Relaxed surfaces of CuZn7 (P-6m2)

Miller indices refer to the conventional cell with roughly a = 5.4 Å, c = 4.2 Å. A slab's termination, or an adsorbate's site, needn't be the most stable one. Unless it was free, the lattice is the bulk crystal's, which may come from another functional.

A (10-10) slab (3 Cu and 21 Zn atoms), relaxed in r2SCAN+rVV10 with the first 8 atoms held:
24
Lattice="4.191 0 0 0 5.4269 0 0 0 26.6577" pbc="T T F"
Zn 0 1.36 11.77
Zn 0 4.067 11.77
Zn 2.096 0 12.555
Zn 2.096 2.713 12.589
Zn 0 0 14.125
Cu 0 2.713 14.122
Zn 2.096 1.386 14.888
Zn 2.096 4.041 14.888
Zn 0 1.334 7.237
Zn 0 4.093 7.237
Zn 2.096 2.713 7.512
Zn 2.096 0 7.667
Cu 0 0 9.539
Zn 0 2.713 9.502
Zn 2.096 1.33 10.081
Zn 2.096 4.097 10.081
Zn 0 1.37 16.539
Zn 0 4.057 16.539
Zn 2.096 0 17.215
Zn 2.096 2.713 17.216
Cu 0 0 18.836
Zn 0 2.713 19.092
Zn 2.096 1.308 19.513
Zn 2.096 4.119 19.513

A (11-22) slab (7 Cu and 49 Zn atoms), relaxed in r2SCAN+rVV10:
56
Lattice="6.8568 0 0 0 9.3996 0 0 0 25.7855" pbc="T T F"
Zn 6.236 8.441 7.412
Zn 1.172 0.824 7.619
Zn 2.491 5 7.616
Zn 4.318 6.673 7.674
Zn 1.864 7.599 7.671
Zn 4.928 4.133 7.939
Zn 5.527 1.566 7.965
Zn 0.53 3.305 7.995
Zn 0.014 5.835 8.079
Cu 3.837 9.127 8.155
Zn 3.066 2.366 8.489
Zn 5.441 7.701 9.729
Zn 1.938 9.183 9.759
Cu 1.811 4.37 9.899
Zn 4.177 5.376 10.248
Zn 0.825 2.061 10.311
Zn 0.978 6.806 10.341
Zn 4.474 0.708 10.355
Zn 6.519 4.46 11.049
Zn 3.454 3.005 11.153
Zn 3.34 7.667 11.191
Cu 6.765 9.247 11.264
Zn 5.75 2.179 12.038
Zn 2.309 0.675 12.095
Zn 2.332 5.336 12.129
Zn 5.725 6.818 12.066
Zn 1.281 3.058 12.893
Cu 4.709 4.478 12.893
Zn 1.281 7.715 12.893
Zn 4.709 9.189 12.893
Zn 0.253 0.675 13.691
Zn 3.669 2.179 13.747
Zn 0.23 5.336 13.657
Zn 3.693 6.818 13.719
Cu 2.654 9.247 14.522
Zn 5.964 3.005 14.633
Zn 6.079 7.667 14.595
Zn 2.9 4.46 14.736
Zn 4.945 0.708 15.43
Zn 1.584 6.806 15.445
Zn 1.737 2.061 15.475
Zn 5.242 5.376 15.538
Cu 0.751 4.37 15.887
Zn 0.624 9.183 16.027
Zn 3.977 7.701 16.056
Zn 6.353 2.366 17.297
Cu 5.582 9.127 17.63
Zn 2.548 5.835 17.707
Zn 3.892 1.566 17.82
Zn 2.031 3.305 17.79
Zn 4.49 4.133 17.847
Zn 5.1 6.673 18.112
Zn 0.697 7.599 18.114
Zn 1.389 0.824 18.166
Zn 0.071 5 18.169
Zn 3.183 8.441 18.374

A (0001) slab (3 Cu and 21 Zn atoms), relaxed in r2SCAN+rVV10 with the first 8 atoms held:
24
Lattice="5.4269 0 0 -2.7134 4.6998 0 0 0 24.6176" pbc="T T F"
Zn 0 1.533 11.261
Zn 2.713 1.567 11.261
Zn -1.386 3.933 11.261
Zn 1.386 3.933 11.261
Cu 0 0 13.357
Zn -1.353 2.352 13.357
Zn 1.353 2.352 13.357
Zn 0 4.696 13.357
Zn 2.713 1.567 6.838
Zn 0 1.55 6.923
Zn -1.371 3.925 6.923
Zn 1.371 3.925 6.923
Cu 0 0 9.143
Zn 2.713 0.002 9.117
Zn 1.359 2.349 9.117
Zn 4.068 2.349 9.117
Zn 0 1.553 15.5
Zn 2.713 1.567 15.509
Zn -1.369 3.923 15.5
Zn 1.369 3.923 15.5
Cu 0 0 17.543
Zn -1.35 2.354 17.769
Zn 1.35 2.354 17.769
Zn 0 4.692 17.769

A (20-21) slab (6 Cu and 42 Zn atoms), relaxed in r2SCAN+rVV10 with the first 16 atoms held:
48
Lattice="5.4269 0 0 2.7134 9.6097 0 0 0 24.7482" pbc="T T F"
Zn 2.713 2.594 11.184
Zn 5.427 2.577 11.214
Zn 4.041 7.407 11.169
Zn 6.813 7.407 11.169
Cu 0 0 11.526
Zn 4.073 4.806 11.524
Zn 6.78 4.806 11.524
Zn 5.427 9.608 11.529
Zn 1.327 1.453 13.219
Zn 4.1 1.453 13.219
Zn 2.713 6.25 13.234
Zn 5.427 6.233 13.263
Zn 2.713 3.654 13.579
Cu 5.427 3.656 13.576
Zn 4.073 8.461 13.574
Zn 6.78 8.461 13.574
Zn 5.428 4.83 6.942
Zn 1.371 0.071 6.988
Zn 4.057 0.07 6.987
Zn 2.715 4.788 7.045
Zn 5.425 2.245 7.253
Zn 4.047 6.994 7.335
Zn 6.806 6.995 7.334
Cu 2.713 2.172 7.549
Zn 5.426 8.508 9.036
Zn 1.364 3.722 9.052
Zn 4.062 3.722 9.051
Zn 2.713 8.471 9.091
Zn 1.337 1.096 9.501
Zn 4.091 1.095 9.5
Zn 5.427 5.914 9.474
Cu 2.713 5.891 9.556
Zn 2.713 0.313 15.266
Zn 5.426 0.344 15.281
Zn 4.102 5.155 15.26
Zn 6.752 5.155 15.26
Zn 1.338 2.574 15.678
Zn 4.089 2.572 15.679
Zn 2.714 7.365 15.708
Cu 5.427 7.36 15.666
Cu 2.711 1.428 17.503
Zn 2.716 4.017 17.473
Zn 4.107 8.864 17.456
Zn 6.749 8.864 17.455
Zn 5.429 3.997 17.59
Zn 4.096 6.229 17.691
Zn 6.759 6.23 17.694
Zn 5.427 1.413 17.766

A (10-10) slab (3 Cu and 21 Zn atoms), relaxed in r2SCAN+rVV10 with the first 8 atoms held:
24
Lattice="4.191 0 0 0 5.4269 0 0 0 26.7068" pbc="T T F"
Zn 0 0 11.774
Cu 0 2.713 11.77
Zn 2.096 1.386 12.536
Zn 2.096 4.041 12.536
Zn 0 1.353 14.118
Zn 0 4.073 14.118
Zn 2.096 0 14.937
Zn 2.096 2.713 14.903
Zn 0 2.713 7.186
Cu 0 0 7.377
Zn 2.096 1.326 7.53
Zn 2.096 4.101 7.53
Zn 0 1.375 9.495
Zn 0 4.052 9.495
Zn 2.096 0 10.102
Zn 2.096 2.713 10.168
Cu 0 0 16.54
Zn 0 2.713 16.568
Zn 2.096 1.322 17.19
Zn 2.096 4.105 17.19
Zn 0 1.339 19.011
Zn 0 4.088 19.011
Zn 2.096 2.713 19.53
Zn 2.096 0 19.576

A (30-31) slab (7 Cu and 49 Zn atoms), relaxed in r2SCAN+rVV10 with the first 24 atoms held:
56
Lattice="5.4269 0 0 2.7134 13.4228 0 0 0 23.6837" pbc="T T F"
Zn 2.713 6.437 10.007
Zn 5.427 6.425 10.038
Zn 4.073 8.675 10.005
Zn 6.78 8.675 10.005
Zn 1.327 1.695 10.724
Zn 4.1 1.695 10.724
Zn 2.713 3.924 10.744
Cu 5.427 3.926 10.74
Zn 2.713 10.363 11.474
Zn 5.427 10.351 11.506
Zn 4.073 12.601 11.472
Zn 6.78 12.601 11.472
Zn 1.327 5.62 12.192
Zn 4.1 5.62 12.192
Zn 2.713 7.85 12.211
Cu 5.427 7.851 12.208
Zn 5.427 0.866 12.942
Zn 1.36 3.104 12.94
Zn 4.067 3.104 12.94
Zn 2.713 0.854 12.973
Zn 4.1 9.546 13.659
Zn 6.754 9.546 13.659
Zn 2.713 11.776 13.679
Cu 5.427 11.777 13.675
Zn 5.428 11.9 6.941
Zn 2.715 11.854 7.011
Zn 1.329 0.617 7.236
Zn 4.099 0.617 7.235
Zn 5.423 9.409 7.647
Zn 4.045 7.246 7.724
Zn 6.804 7.248 7.726
Cu 2.712 9.397 7.91
Zn 2.713 2.561 8.255
Zn 5.428 2.514 8.4
Zn 1.339 4.727 8.532
Zn 4.089 4.727 8.531
Zn 4.06 11.164 9.17
Zn 6.791 11.163 9.171
Cu 2.713 13.364 9.433
Zn 5.427 13.389 9.375
Zn 2.714 4.826 14.31
Zn 5.427 4.83 14.32
Zn 4.093 7.098 14.471
Zn 6.762 7.098 14.471
Cu 2.713 2.315 15.133
Zn 1.395 0.097 15.191
Zn 4.033 0.098 15.192
Zn 5.429 2.246 15.347
Zn 4.087 11 15.877
Zn 6.772 11 15.879
Zn 2.716 8.799 16.02
Zn 5.43 8.802 16.125
Cu 2.712 6.243 16.413
Zn 1.394 4.085 16.503
Zn 4.032 4.083 16.502
Zn 5.426 6.262 16.675

A (21-31) slab (7 Cu and 49 Zn atoms), relaxed in r2SCAN+rVV10 with the first 24 atoms held:
56
Lattice="6.8568 0 0 2.9757 9.5318 0 0 0 25.0441" pbc="T T F"
Zn 4.709 1.441 10.345
Zn 6.194 6.211 10.341
Zn 2.331 0.359 10.608
Zn 3.842 5.084 10.644
Cu 2.562 2.886 11.159
Zn 4.052 7.651 11.157
Zn 7.087 1.771 11.408
Zn 8.552 6.544 11.432
Zn 7.271 4.327 11.981
Zn 8.756 9.097 11.977
Zn 4.893 3.245 12.244
Zn 6.404 7.97 12.279
Zn 3.638 1.005 12.792
Cu 5.123 5.772 12.795
Zn 2.792 4.657 13.044
Zn 4.257 9.43 13.068
Zn 1.485 2.451 13.612
Zn 2.976 7.213 13.616
Zn 5.99 1.324 13.915
Zn 7.455 6.131 13.879
Zn 6.2 3.891 14.428
Cu 7.685 8.657 14.43
Zn 3.842 2.784 14.703
Zn 5.354 7.542 14.679
Zn 7.08 4.062 7.435
Zn 2.574 5.161 7.361
Zn 0.919 0.088 7.53
Zn 8.301 8.788 7.453
Zn 5.657 7.933 7.717
Zn 5.815 1.756 7.842
Zn 3.361 0.834 7.965
Zn 5.012 5.496 7.991
Cu 7.487 6.441 8.107
Zn 3.707 3.272 8.554
Zn 3.11 7.256 8.67
Zn 1.33 2.18 8.924
Zn 1.531 4.668 9.684
Zn 5.965 3.638 9.791
Zn 7.396 8.415 9.819
Cu 9.743 9.498 9.782
Zn 2.594 0.553 15.233
Zn 4.198 5.349 15.156
Zn 1.746 4.347 15.365
Zn 3.131 9.005 15.379
Cu 7.308 1.992 16.013
Zn 4.91 0.863 16.367
Zn 6.534 8.166 16.996
Zn 5.281 3.212 17.071
Zn 2.823 2.312 17.213
Zn 8.348 6.302 17.192
Zn 4.011 7.195 17.212
Cu 3.341 4.731 17.351
Zn 5.889 5.617 17.353
Zn 1.442 0.179 17.545
Zn 7.703 3.849 17.661
Zn 8.926 8.655 17.733

A (30-31) slab (7 Cu and 49 Zn atoms), relaxed in r2SCAN+rVV10 with the first 24 atoms held:
56
Lattice="5.4269 0 0 2.7134 13.4228 0 0 0 23.726" pbc="T T F"
Zn 4.041 7.266 10.005
Zn 6.813 7.266 10.005
Cu 2.713 9.497 10.021
Zn 5.427 9.496 10.024
Zn 2.713 2.511 10.754
Zn 5.427 2.5 10.786
Zn 1.353 4.749 10.753
Zn 4.073 4.749 10.753
Cu 0 0 11.488
Zn 2.713 -0.001 11.492
Zn 4.041 11.192 11.472
Zn 6.813 11.192 11.472
Zn 2.713 6.437 12.222
Zn 4.073 8.675 12.22
Zn 6.78 8.675 12.22
Zn 5.427 6.425 12.254
Zn 1.327 1.695 12.94
Zn 4.1 1.695 12.94
Zn 2.713 3.924 12.959
Cu 5.427 3.926 12.956
Zn 2.713 10.363 13.689
Zn 5.427 10.351 13.721
Zn 4.073 12.601 13.688
Zn 6.78 12.601 13.688
Zn 4.08 12.773 7.002
Zn 6.775 12.774 7.001
Zn 5.428 1.511 7.191
Cu 2.712 1.445 7.391
Zn 5.426 8.024 7.727
Zn 4.049 10.2 7.742
Zn 6.802 10.199 7.741
Zn 2.713 7.986 7.813
Zn 1.392 3.406 8.27
Zn 4.033 3.406 8.266
Zn 5.426 5.565 8.472
Cu 2.713 5.535 8.704
Zn 2.712 11.939 9.246
Zn 5.425 11.964 9.18
Zn 1.334 0.781 9.4
Zn 4.091 0.78 9.398
Zn 1.329 5.654 14.318
Zn 4.099 5.654 14.318
Zn 2.715 7.908 14.519
Cu 5.429 7.896 14.486
Zn 2.715 0.872 15.231
Zn 5.429 0.858 15.297
Zn 1.342 3.08 15.311
Zn 4.088 3.079 15.308
Cu 5.427 11.799 15.73
Zn 4.106 9.664 16.013
Zn 6.752 9.665 16.016
Zn 2.716 11.812 15.961
Zn 2.714 4.947 16.526
Zn 5.428 4.93 16.563
Zn 4.096 7.126 16.639
Zn 6.758 7.126 16.64

A (11-20) slab (4 Cu and 28 Zn atoms), relaxed in r2SCAN+rVV10:
32
Lattice="4.191 0 0 0 9.3996 0 0 0 25.0004" pbc="T T F"
Zn 0 2.214 7.294
Zn 2.096 0.875 7.366
Zn 2.096 3.464 7.856
Cu 0 0.007 8.549
Zn 0 4.6 8.53
Zn 2.096 7.986 8.492
Zn 2.096 5.492 9.616
Zn 0 7.012 9.57
Zn 0 2.279 9.912
Zn 2.096 0.825 9.951
Zn 2.096 3.204 11.071
Cu 0 4.652 11.133
Zn 2.096 7.767 11.147
Zn 0 9.283 11.201
Zn 2.096 5.444 12.389
Zn 0 2.269 12.547
Zn 0 6.969 12.453
Zn 2.096 0.744 12.611
Zn 0 4.583 13.8
Zn 2.096 3.068 13.854
Zn 2.096 7.904 13.929
Cu 0 9.352 13.867
Zn 2.096 5.525 15.05
Zn 0 6.979 15.089
Zn 2.096 0.793 15.385
Zn 0 2.312 15.43
Zn 2.096 3.286 16.508
Cu 0 4.707 16.451
Zn 0 9.3 16.47
Zn 2.096 8.164 17.144
Zn 2.096 5.575 17.635
Zn 0 6.914 17.707

A (11-21) slab (5 Cu and 35 Zn atoms), relaxed in r2SCAN+rVV10 with the first 16 atoms held:
40
Lattice="6.8568 0 0 0.4141 6.8443 0 0 0 24.4172" pbc="T T F"
Zn 3.428 1.076 10.511
Zn 5.786 2.216 10.508
Zn 7.041 4.523 10.511
Zn 2.562 5.636 10.514
Zn 4.94 5.702 11.625
Cu 0 0 11.65
Zn 1.281 2.258 11.675
Zn 3.633 3.425 11.65
Zn 2.331 0.09 12.789
Zn 4.709 1.203 12.792
Zn 5.99 3.487 12.789
Zn 1.49 4.628 12.786
Zn 0.23 1.269 13.903
Cu 2.562 2.411 13.928
Zn 6.194 5.836 13.928
Zn 3.842 4.669 13.953
Zn 1.456 4.41 7.243
Zn 0.338 0.106 7.253
Zn 4.609 1.055 7.332
Zn 3.942 3.516 7.33
Zn 5.834 5.198 7.419
Cu 2.172 1.804 7.492
Zn 6.527 2.699 7.856
Zn 3.275 6.16 7.891
Zn 2.297 3.318 9.449
Zn 1.062 0.927 9.524
Cu 4.7 4.395 9.545
Zn 5.924 6.712 9.476
Zn 3.715 0.184 15.03
Zn 4.869 2.553 15.013
Zn 0.519 3.57 15.024
Zn 1.665 5.995 15.047
Cu 5.245 4.899 16.165
Zn 1.507 1.489 16.403
Zn 2.904 3.701 16.394
Zn 6.041 0.274 16.519
Zn 6.127 2.755 17.243
Zn 0.699 4.898 17.241
Zn 3.104 6.058 17.236
Zn 3.896 1.482 17.305

A (31-40) slab (8 Cu and 56 Zn atoms), relaxed in r2SCAN+rVV10 with the first 24 atoms held:
64
Lattice="4.191 0 0 0 19.5668 0 0 0 24.3533" pbc="T T F"
Cu 0 5.268 10.331
Zn 0 15.055 10.33
Zn 2.096 3.795 10.756
Zn 2.096 13.546 10.766
Zn 0 7.901 10.987
Zn 0 17.683 10.98
Zn 2.096 6.372 11.394
Zn 2.096 16.172 11.451
Zn 0 0.756 11.634
Cu 0 10.536 11.635
Zn 2.096 9.063 12.06
Zn 2.096 18.814 12.069
Zn 0 3.384 12.284
Zn 0 13.169 12.29
Zn 2.096 11.64 12.698
Zn 2.096 1.873 12.754
Zn 0 6.024 12.937
Cu 0 15.804 12.938
Zn 2.096 4.515 13.373
Zn 2.096 14.331 13.363
Zn 0 8.652 13.587
Zn 0 18.437 13.594
Zn 2.096 16.908 14.001
Zn 2.096 7.141 14.058
Zn 0 11.769 7.232
Zn 0 1.786 7.28
Zn 2.096 0.499 7.637
Zn 2.096 10.454 7.578
Zn 2.096 3.121 7.857
Zn 0 4.485 7.867
Zn 2.096 13.038 7.857
Cu 0 14.284 7.996
Zn 0 16.917 8.409
Zn 0 7.049 8.463
Zn 2.096 15.509 8.519
Zn 2.096 5.654 8.69
Zn 0 9.693 8.869
Cu 0 19.469 9.014
Zn 2.096 8.252 9.173
Zn 2.096 18.05 9.27
Zn 0 2.603 9.761
Zn 0 12.361 9.771
Zn 2.096 1.092 10.113
Zn 2.096 10.864 10.159
Cu 0 1.51 14.18
Zn 0 11.303 14.188
Zn 2.096 0.071 14.591
Zn 2.096 9.818 14.617
Zn 0 4.177 15.122
Zn 0 13.923 15.108
Zn 2.096 2.712 15.429
Cu 0 6.76 15.548
Zn 2.096 12.527 15.584
Zn 0 16.485 15.676
Zn 2.096 5.348 15.951
Zn 2.096 15.095 15.976
Zn 0 19.04 16.33
Zn 0 9.206 16.469
Zn 2.096 7.828 16.555
Cu 0 11.689 16.594
Zn 2.096 17.663 16.561
Zn 0 2.004 16.689
Zn 2.096 0.718 17.149
Zn 2.096 10.512 17.155

A (22-41) slab (8 Cu and 56 Zn atoms), relaxed in r2SCAN+rVV10 with the first 25 atoms held:
64
Lattice="9.3996 0 0 4.6998 8.8103 0 0 0 25.1115" pbc="T T F"
Zn 8.633 6.39 10.325
Zn 4.696 3.987 10.942
Cu 9.4 3.987 10.942
Zn 7.052 8.393 10.939
Zn 11.751 8.391 10.945
Zn 3.933 1.567 11.616
Zn 8.633 1.585 11.56
Zn 6.266 5.981 11.588
Zn 10.932 5.981 11.588
Zn 2.352 3.57 12.23
Zn 7.052 3.568 12.236
Zn 4.696 7.975 12.233
Cu 9.4 7.975 12.233
Zn 1.567 1.158 12.878
Zn 6.232 1.158 12.878
Zn 3.933 5.554 12.906
Zn 8.633 5.572 12.85
Cu 4.7 3.152 13.524
Zn 9.396 3.152 13.524
Zn 7.052 7.556 13.527
Zn 11.751 7.558 13.521
Zn 3.933 0.749 14.141
Zn 8.633 0.731 14.197
Zn 6.232 5.145 14.169
Zn 10.966 5.145 14.169
Zn 9.598 0.428 7.397
Zn 1.408 2.589 7.688
Zn 3.92 6.964 7.834
Zn 2.663 4.777 7.961
Zn 7.241 0.245 8.431
Zn 2.47 0.369 8.409
Zn 9.654 4.661 8.582
Cu 4.963 4.751 8.63
Zn 6.056 2.416 8.859
Zn 3.636 2.57 8.933
Zn 6.271 6.842 8.913
Zn 10.863 6.829 8.92
Zn 8.587 2.349 8.972
Zn 4.79 0.132 9.519
Zn 7.218 4.484 9.572
Cu 4.732 8.743 9.888
Zn 1.503 2.048 10.333
Zn 3.807 6.315 10.337
Zn 2.396 2.753 14.751
Zn 7.053 2.765 14.836
Zn 9.43 7.206 14.76
Cu 4.724 7.097 14.88
Zn 8.586 4.781 15.343
Zn 6.199 0.404 15.358
Zn 1.518 0.215 15.601
Zn 3.995 4.679 15.608
Cu 9.468 2.317 16.071
Zn 11.9 6.668 16.21
Zn 7.024 6.686 16.264
Zn 4.746 2.293 16.386
Zn 13.267 8.771 16.686
Zn 10.914 4.37 16.781
Zn 6.208 4.339 16.917
Zn 8.468 8.72 17.021
Cu 9.472 6.404 17.132
Zn 2.339 2.003 17.207
Zn 7.234 1.98 17.408
Zn 8.565 4.099 17.794
Zn 10.842 8.391 17.795
